Relaxed structures from a DFT study of benzaldehyde adsorbed on bare TiN(100)

They can include metastable forms and reference structures, such as a clean host or a free molecule. Learned potentials proposed many of the starting structures, and made any amorphous part.

A slab (C7H6N52OTi52), relaxed in r2SCAN+rVV10 with the first 52 atoms held:
118
Lattice="10.77 0 0 0 10.77 0 0 0 27" pbc="T T F"
N 0 0 5
Ti 2.071 0.414 5
N 4.142 0.828 5
Ti 6.213 1.243 5
N 8.285 1.657 5
Ti 10.356 2.071 5
N 1.657 2.485 5
Ti 3.728 2.9 5
N 5.799 3.314 5
Ti 7.87 3.728 5
N 9.941 4.142 5
Ti 1.243 4.557 5
N 3.314 4.971 5
Ti 5.385 5.385 5
N 7.456 5.799 5
Ti 9.527 6.213 5
N 0.828 6.628 5
Ti 2.9 7.042 5
N 4.971 7.456 5
Ti 7.042 7.87 5
N 9.113 8.285 5
Ti 0.414 8.699 5
N 2.485 9.113 5
Ti 4.557 9.527 5
N 6.628 9.941 5
Ti 8.699 10.356 5
Ti 0 0 7.112
N 2.071 0.414 7.112
Ti 4.142 0.828 7.112
N 6.213 1.243 7.112
Ti 8.285 1.657 7.112
N 10.356 2.071 7.112
Ti 1.657 2.485 7.112
N 3.728 2.9 7.112
Ti 5.799 3.314 7.112
N 7.87 3.728 7.112
Ti 9.941 4.142 7.112
N 1.243 4.557 7.112
Ti 3.314 4.971 7.112
N 5.385 5.385 7.112
Ti 7.456 5.799 7.112
N 9.527 6.213 7.112
Ti 0.828 6.628 7.112
N 2.9 7.042 7.112
Ti 4.971 7.456 7.112
N 7.042 7.87 7.112
Ti 9.113 8.285 7.112
N 0.414 8.699 7.112
Ti 2.485 9.113 7.112
N 4.557 9.527 7.112
Ti 6.628 9.941 7.112
N 8.699 10.356 7.112
N 10.765 0.003 9.239
Ti 2.062 0.423 9.226
N 4.139 0.832 9.234
Ti 6.205 1.276 9.227
N 8.28 1.661 9.247
Ti 10.352 2.088 9.235
N 1.657 2.484 9.241
Ti 3.731 2.913 9.214
Ti 7.856 3.727 9.239
Ti 1.246 4.549 9.206
N 3.315 4.971 9.247
Ti 5.386 5.354 9.216
N 7.459 5.796 9.243
Ti 9.54 6.195 9.239
N 0.829 6.625 9.245
Ti 2.899 7.03 9.226
N 4.973 7.45 9.238
Ti 7.048 7.865 9.223
N 9.116 8.28 9.24
Ti 0.417 8.694 9.225
N 2.485 9.113 9.236
Ti 4.553 9.53 9.218
N 6.625 9.949 9.24
Ti 8.697 10.36 9.225
N 5.798 3.314 9.28
N 9.938 4.14 9.259
Ti 10.766 0 11.227
Ti 4.138 0.82 11.219
Ti 8.268 1.67 11.241
N 3.712 2.877 11.247
Ti 7.466 5.791 11.231
Ti 4.975 7.467 11.217
Ti 9.115 8.283 11.231
Ti 2.486 9.111 11.227
Ti 6.628 9.938 11.227
N 10.34 2.051 11.348
Ti 1.654 2.489 11.293
Ti 9.984 4.144 11.328
N 1.241 4.556 11.253
Ti 3.288 4.98 11.325
N 5.407 5.414 11.285
Ti 0.837 6.619 11.262
N 2.068 0.409 11.38
N 6.201 1.246 11.387
N 7.859 3.729 11.389
N 9.528 6.22 11.381
N 2.912 7.052 11.367
N 7.044 7.872 11.382
N 0.415 8.701 11.385
N 4.556 9.527 11.378
N 8.695 10.354 11.381
Ti 5.749 3.316 11.531
O 5.197 3.571 13.388
C 4.259 4.5 13.618
C 2.193 3.034 13.794
C 2.886 4.315 13.803
H 4.637 5.503 13.84
H 2.783 2.131 13.904
C 0.813 2.977 13.885
C 10.768 4.135 13.894
H 0.34 2.005 13.981
H 9.715 4.045 14.148
C 0.672 5.376 14.092
C 2.04 5.469 14.055
H 2.522 6.424 14.239
H 0.087 6.264 14.317

A slab (C7H6N52OTi52), relaxed in r2SCAN+rVV10 with the first 52 atoms held:
118
Lattice="10.77 0 0 0 10.77 0 0 0 27" pbc="T T F"
N 0 0 5
Ti 2.071 0.414 5
N 4.142 0.828 5
Ti 6.213 1.243 5
N 8.285 1.657 5
Ti 10.356 2.071 5
N 1.657 2.485 5
Ti 3.728 2.9 5
N 5.799 3.314 5
Ti 7.87 3.728 5
N 9.941 4.142 5
Ti 1.243 4.557 5
N 3.314 4.971 5
Ti 5.385 5.385 5
N 7.456 5.799 5
Ti 9.527 6.213 5
N 0.828 6.628 5
Ti 2.9 7.042 5
N 4.971 7.456 5
Ti 7.042 7.87 5
N 9.113 8.285 5
Ti 0.414 8.699 5
N 2.485 9.113 5
Ti 4.557 9.527 5
N 6.628 9.941 5
Ti 8.699 10.356 5
Ti 0 0 7.112
N 2.071 0.414 7.112
Ti 4.142 0.828 7.112
N 6.213 1.243 7.112
Ti 8.285 1.657 7.112
N 10.356 2.071 7.112
Ti 1.657 2.485 7.112
N 3.728 2.9 7.112
Ti 5.799 3.314 7.112
N 7.87 3.728 7.112
Ti 9.941 4.142 7.112
N 1.243 4.557 7.112
Ti 3.314 4.971 7.112
N 5.385 5.385 7.112
Ti 7.456 5.799 7.112
N 9.527 6.213 7.112
Ti 0.828 6.628 7.112
N 2.9 7.042 7.112
Ti 4.971 7.456 7.112
N 7.042 7.87 7.112
Ti 9.113 8.285 7.112
N 0.414 8.699 7.112
Ti 2.485 9.113 7.112
N 4.557 9.527 7.112
Ti 6.628 9.941 7.112
N 8.699 10.356 7.112
Ti 2.075 0.388 9.228
N 4.143 0.828 9.239
Ti 6.213 1.258 9.23
N 8.283 1.658 9.243
Ti 10.353 2.071 9.226
N 1.66 2.48 9.241
Ti 3.738 2.908 9.228
Ti 7.853 3.732 9.241
N 9.938 4.143 9.24
Ti 1.25 4.56 9.225
N 3.311 4.974 9.24
Ti 5.377 5.382 9.209
N 7.454 5.798 9.245
Ti 9.52 6.212 9.226
N 0.83 6.626 9.235
Ti 2.912 7.055 9.214
N 4.972 7.457 9.248
Ti 7.029 7.861 9.226
N 9.119 8.284 9.241
Ti 0.446 8.701 9.229
Ti 4.534 9.515 9.213
N 6.625 9.943 9.239
Ti 8.708 10.356 9.223
N 0.005 10.768 9.245
N 5.796 3.316 9.254
N 2.488 9.11 9.279
Ti 4.141 0.831 11.223
Ti 8.28 1.658 11.237
Ti 1.653 2.493 11.225
Ti 9.94 4.145 11.231
Ti 0.823 6.623 11.22
N 2.885 7.019 11.247
Ti 9.107 8.281 11.228
Ti 6.637 9.945 11.218
Ti 0.013 10.762 11.239
N 3.713 2.882 11.345
Ti 5.784 3.341 11.322
Ti 3.315 4.968 11.293
N 5.385 5.385 11.253
Ti 7.447 5.806 11.261
Ti 4.988 7.437 11.33
N 4.575 9.557 11.282
N 2.076 0.406 11.383
N 6.215 1.242 11.39
N 10.356 2.069 11.381
N 7.875 3.729 11.383
N 1.236 4.552 11.384
N 9.525 6.215 11.383
N 7.047 7.886 11.373
N 0.422 8.69 11.384
N 8.705 10.357 11.38
Ti 2.508 9.078 11.524
O 2.952 8.674 13.382
C 4.168 8.163 13.615
C 3.596 5.697 13.795
C 4.518 6.823 13.806
H 4.95 8.895 13.841
C 5.445 4.085 13.908
C 4.064 4.399 13.89
H 2.536 5.902 13.898
H 3.344 3.593 13.983
C 6.338 5.178 14.104
C 5.906 6.479 14.063
H 5.761 3.076 14.158
H 6.606 7.288 14.247
H 7.381 4.974 14.333

A slab (C7H6N52OTi52), relaxed in r2SCAN+rVV10 with the first 52 atoms held:
118
Lattice="10.77 0 0 0 10.77 0 0 0 27" pbc="T T F"
N 0 0 5
Ti 2.071 0.414 5
N 4.142 0.828 5
Ti 6.213 1.243 5
N 8.285 1.657 5
Ti 10.356 2.071 5
N 1.657 2.485 5
Ti 3.728 2.9 5
N 5.799 3.314 5
Ti 7.87 3.728 5
N 9.941 4.142 5
Ti 1.243 4.557 5
N 3.314 4.971 5
Ti 5.385 5.385 5
N 7.456 5.799 5
Ti 9.527 6.213 5
N 0.828 6.628 5
Ti 2.9 7.042 5
N 4.971 7.456 5
Ti 7.042 7.87 5
N 9.113 8.285 5
Ti 0.414 8.699 5
N 2.485 9.113 5
Ti 4.557 9.527 5
N 6.628 9.941 5
Ti 8.699 10.356 5
Ti 0 0 7.112
N 2.071 0.414 7.112
Ti 4.142 0.828 7.112
N 6.213 1.243 7.112
Ti 8.285 1.657 7.112
N 10.356 2.071 7.112
Ti 1.657 2.485 7.112
N 3.728 2.9 7.112
Ti 5.799 3.314 7.112
N 7.87 3.728 7.112
Ti 9.941 4.142 7.112
N 1.243 4.557 7.112
Ti 3.314 4.971 7.112
N 5.385 5.385 7.112
Ti 7.456 5.799 7.112
N 9.527 6.213 7.112
Ti 0.828 6.628 7.112
N 2.9 7.042 7.112
Ti 4.971 7.456 7.112
N 7.042 7.87 7.112
Ti 9.113 8.285 7.112
N 0.414 8.699 7.112
Ti 2.485 9.113 7.112
N 4.557 9.527 7.112
Ti 6.628 9.941 7.112
N 8.699 10.356 7.112
Ti 2.069 0.396 9.23
N 4.142 0.826 9.234
Ti 6.223 1.24 9.209
N 8.284 1.658 9.231
Ti 10.348 2.072 9.211
N 1.656 2.482 9.236
Ti 3.725 2.911 9.22
N 5.797 3.319 9.234
Ti 7.87 3.721 9.212
N 9.943 4.144 9.233
Ti 1.246 4.574 9.236
N 3.311 4.974 9.233
Ti 5.371 5.405 9.224
N 7.459 5.8 9.237
Ti 9.54 6.215 9.231
N 0.836 6.63 9.238
Ti 2.909 7.043 9.217
Ti 7.026 7.873 9.213
N 9.108 8.285 9.234
Ti 0.428 8.692 9.223
N 2.49 9.106 9.239
Ti 4.552 9.498 9.227
N 6.626 9.942 9.235
Ti 8.7 10.364 9.214
N -0.001 10.768 9.233
N 4.971 7.455 9.284
Ti 4.149 0.855 11.217
Ti 8.284 1.66 11.226
Ti 1.65 2.46 11.225
Ti 5.809 3.31 11.218
Ti 9.947 4.131 11.223
Ti 3.308 4.875 11.229
Ti 7.479 5.782 11.225
Ti 9.096 8.296 11.223
Ti 6.626 9.968 11.224
Ti 10.753 10.765 11.224
N 5.397 5.365 11.33
Ti 0.722 6.638 11.255
N 0.402 8.709 11.331
Ti 2.455 9.208 11.251
N 4.561 9.554 11.344
N 2.064 0.426 11.394
N 6.221 1.245 11.376
N 10.347 2.072 11.379
N 3.733 2.891 11.396
N 7.87 3.721 11.376
N 1.231 4.547 11.378
N 9.51 6.207 11.39
Ti 5.105 7.487 11.41
N 7.053 7.88 11.4
N 8.699 10.367 11.378
N 2.884 7.006 11.53
C 3.251 6.811 12.992
H 3.217 5.696 13.246
O 4.479 7.313 13.259
H 0.885 5.704 13.839
C 2.118 7.465 13.755
H 3.163 9.326 13.909
C 0.925 6.78 13.994
C 2.203 8.832 14.032
C 10.573 7.474 14.45
C 1.079 9.516 14.489
H 9.646 6.939 14.629
C 10.644 8.843 14.682
H 1.145 10.579 14.698
H 9.77 9.38 15.03

A slab (C7H6N52OTi52), relaxed in rev-vdW-DF2 with the first 52 atoms held:
118
Lattice="10.7851 0 0 0 10.7851 0 0 0 27.0378" pbc="T T F"
N 0 0 5.007
Ti 2.074 0.415 5.007
N 4.148 0.829 5.007
Ti 6.222 1.245 5.007
N 8.297 1.659 5.007
Ti 10.37 2.074 5.007
N 1.659 2.489 5.007
Ti 3.733 2.904 5.007
N 5.807 3.319 5.007
Ti 7.881 3.733 5.007
N 9.955 4.148 5.007
Ti 1.245 4.563 5.007
N 3.319 4.978 5.007
Ti 5.393 5.393 5.007
N 7.466 5.807 5.007
Ti 9.54 6.222 5.007
N 0.829 6.637 5.007
Ti 2.904 7.052 5.007
N 4.978 7.466 5.007
Ti 7.052 7.881 5.007
N 9.126 8.297 5.007
Ti 0.415 8.711 5.007
N 2.489 9.126 5.007
Ti 4.563 9.54 5.007
N 6.637 9.955 5.007
Ti 8.711 10.37 5.007
Ti 0 0 7.122
N 2.074 0.415 7.122
Ti 4.148 0.829 7.122
N 6.222 1.245 7.122
Ti 8.297 1.659 7.122
N 10.37 2.074 7.122
Ti 1.659 2.489 7.122
N 3.733 2.904 7.122
Ti 5.807 3.319 7.122
N 7.881 3.733 7.122
Ti 9.955 4.148 7.122
N 1.245 4.563 7.122
Ti 3.319 4.978 7.122
N 5.393 5.393 7.122
Ti 7.466 5.807 7.122
N 9.54 6.222 7.122
Ti 0.829 6.637 7.122
N 2.904 7.052 7.122
Ti 4.978 7.466 7.122
N 7.052 7.881 7.122
Ti 9.126 8.297 7.122
N 0.415 8.711 7.122
Ti 2.489 9.126 7.122
N 4.563 9.54 7.122
Ti 6.637 9.955 7.122
N 8.711 10.37 7.122
Ti 2.065 0.424 9.235
N 4.144 0.833 9.247
Ti 6.214 1.276 9.235
Ti 10.367 2.088 9.242
Ti 3.736 2.918 9.226
Ti 7.867 3.731 9.245
Ti 1.248 4.555 9.218
Ti 5.391 5.363 9.227
Ti 9.552 6.207 9.246
Ti 2.903 7.039 9.236
Ti 7.057 7.877 9.23
Ti 0.417 8.706 9.234
Ti 4.56 9.543 9.226
Ti 8.709 10.373 9.232
N 10.781 0.002 9.252
N 8.291 1.663 9.26
N 1.659 2.488 9.252
N 5.806 3.319 9.293
N 9.952 4.146 9.267
N 3.32 4.977 9.261
N 7.468 5.805 9.256
N 0.831 6.634 9.256
N 4.979 7.461 9.251
N 9.129 8.292 9.253
N 2.489 9.125 9.25
N 6.634 9.963 9.252
Ti 10.781 -0.001 11.241
Ti 4.142 0.821 11.233
Ti 7.476 5.802 11.245
Ti 4.983 7.477 11.232
Ti 9.127 8.294 11.245
Ti 2.489 9.124 11.241
Ti 6.636 9.953 11.24
Ti 8.282 1.668 11.253
Ti 1.655 2.493 11.303
N 3.716 2.883 11.267
Ti 9.99 4.148 11.322
N 1.24 4.561 11.277
Ti 3.288 4.987 11.343
N 5.416 5.423 11.301
Ti 0.835 6.63 11.27
N 2.071 0.409 11.394
N 6.211 1.245 11.399
N 10.354 2.054 11.364
N 7.872 3.734 11.402
N 9.542 6.227 11.396
N 2.915 7.061 11.384
N 7.053 7.883 11.396
N 0.415 8.713 11.399
N 4.562 9.541 11.391
N 8.707 10.368 11.395
Ti 5.77 3.317 11.528
O 5.243 3.573 13.403
C 4.307 4.506 13.639
C 2.248 3.024 13.821
C 2.926 4.315 13.827
H 2.854 2.121 13.922
C 0.863 2.95 13.916
C 0.04 4.108 13.946
H 4.689 5.515 13.87
H 0.395 1.968 14.01
C 0.699 5.358 14.131
C 2.073 5.465 14.079
H 9.76 4.009 14.176
H 2.552 6.432 14.255
H 0.101 6.247 14.358

A slab (C7H6N52OTi52), relaxed in vdW-DF2 with the first 52 atoms held:
118
Lattice="11.0371 0 0 0 11.0371 0 0 0 27.6696" pbc="T T F"
N 0 0 5.124
Ti 2.122 0.424 5.124
N 4.245 0.849 5.124
Ti 6.367 1.274 5.124
N 8.491 1.698 5.124
Ti 10.613 2.122 5.124
N 1.698 2.547 5.124
Ti 3.821 2.972 5.124
N 5.943 3.396 5.124
Ti 8.065 3.821 5.124
N 10.188 4.245 5.124
Ti 1.274 4.67 5.124
N 3.396 5.094 5.124
Ti 5.519 5.519 5.124
N 7.641 5.943 5.124
Ti 9.763 6.367 5.124
N 0.849 6.792 5.124
Ti 2.972 7.217 5.124
N 5.094 7.641 5.124
Ti 7.217 8.065 5.124
N 9.339 8.491 5.124
Ti 0.424 8.915 5.124
N 2.547 9.339 5.124
Ti 4.67 9.763 5.124
N 6.792 10.188 5.124
Ti 8.915 10.613 5.124
Ti 0 0 7.288
N 2.122 0.424 7.288
Ti 4.245 0.849 7.288
N 6.367 1.274 7.288
Ti 8.491 1.698 7.288
N 10.613 2.122 7.288
Ti 1.698 2.547 7.288
N 3.821 2.972 7.288
Ti 5.943 3.396 7.288
N 8.065 3.821 7.288
Ti 10.188 4.245 7.288
N 1.274 4.67 7.288
Ti 3.396 5.094 7.288
N 5.519 5.519 7.288
Ti 7.641 5.943 7.288
N 9.763 6.367 7.288
Ti 0.849 6.792 7.288
N 2.972 7.217 7.288
Ti 5.094 7.641 7.288
N 7.217 8.065 7.288
Ti 9.339 8.491 7.288
N 0.424 8.915 7.288
Ti 2.547 9.339 7.288
N 4.67 9.763 7.288
Ti 6.792 10.188 7.288
N 8.915 10.613 7.288
Ti 6.36 1.314 9.449
Ti 9.776 6.364 9.45
Ti 7.223 8.063 9.447
Ti 4.669 9.764 9.438
N 11.034 0.002 9.478
Ti 2.111 0.437 9.455
N 4.241 0.851 9.47
N 8.485 1.702 9.486
Ti 10.607 2.127 9.455
N 1.698 2.547 9.485
Ti 3.839 3.002 9.454
N 5.942 3.396 9.5
Ti 8.027 3.814 9.456
N 10.185 4.244 9.488
Ti 1.303 4.659 9.457
N 3.4 5.093 9.492
Ti 5.503 5.479 9.452
N 7.642 5.942 9.477
N 0.854 6.788 9.483
Ti 2.975 7.19 9.451
N 5.096 7.637 9.478
N 9.341 8.488 9.477
Ti 0.424 8.915 9.451
N 2.548 9.335 9.48
N 6.789 10.197 9.482
Ti 8.913 10.615 9.454
Ti 11.033 0.002 11.515
Ti 4.239 0.832 11.491
Ti 8.478 1.713 11.523
N 3.797 2.937 11.515
Ti 10.201 4.245 11.522
N 5.553 5.56 11.546
Ti 7.644 5.939 11.503
Ti 0.849 6.782 11.521
Ti 5.102 7.665 11.502
Ti 9.34 8.487 11.515
Ti 2.546 9.335 11.51
Ti 6.794 10.185 11.511
N 2.121 0.412 11.64
N 10.603 2.119 11.639
Ti 1.691 2.542 11.557
N 1.268 4.667 11.629
N 9.769 6.368 11.65
N 7.221 8.072 11.647
N 0.424 8.915 11.65
N 4.671 9.764 11.646
N 6.357 1.282 11.655
N 8.052 3.824 11.657
Ti 3.408 5.111 11.695
N 2.981 7.213 11.667
N 8.911 10.612 11.65
Ti 5.914 3.387 11.904
O 5.334 3.686 13.678
C 4.237 4.577 13.867
H 3.328 1.962 14.193
H 4.581 5.528 14.286
C 2.591 2.719 14.427
C 2.995 4.088 14.452
H 1.017 1.294 14.772
C 1.289 2.344 14.787
C 2.047 5.027 14.95
H 2.339 6.07 15.033
C 0.35 3.301 15.198
C 0.756 4.644 15.302
H 10.383 3.005 15.475
H 0.059 5.388 15.671
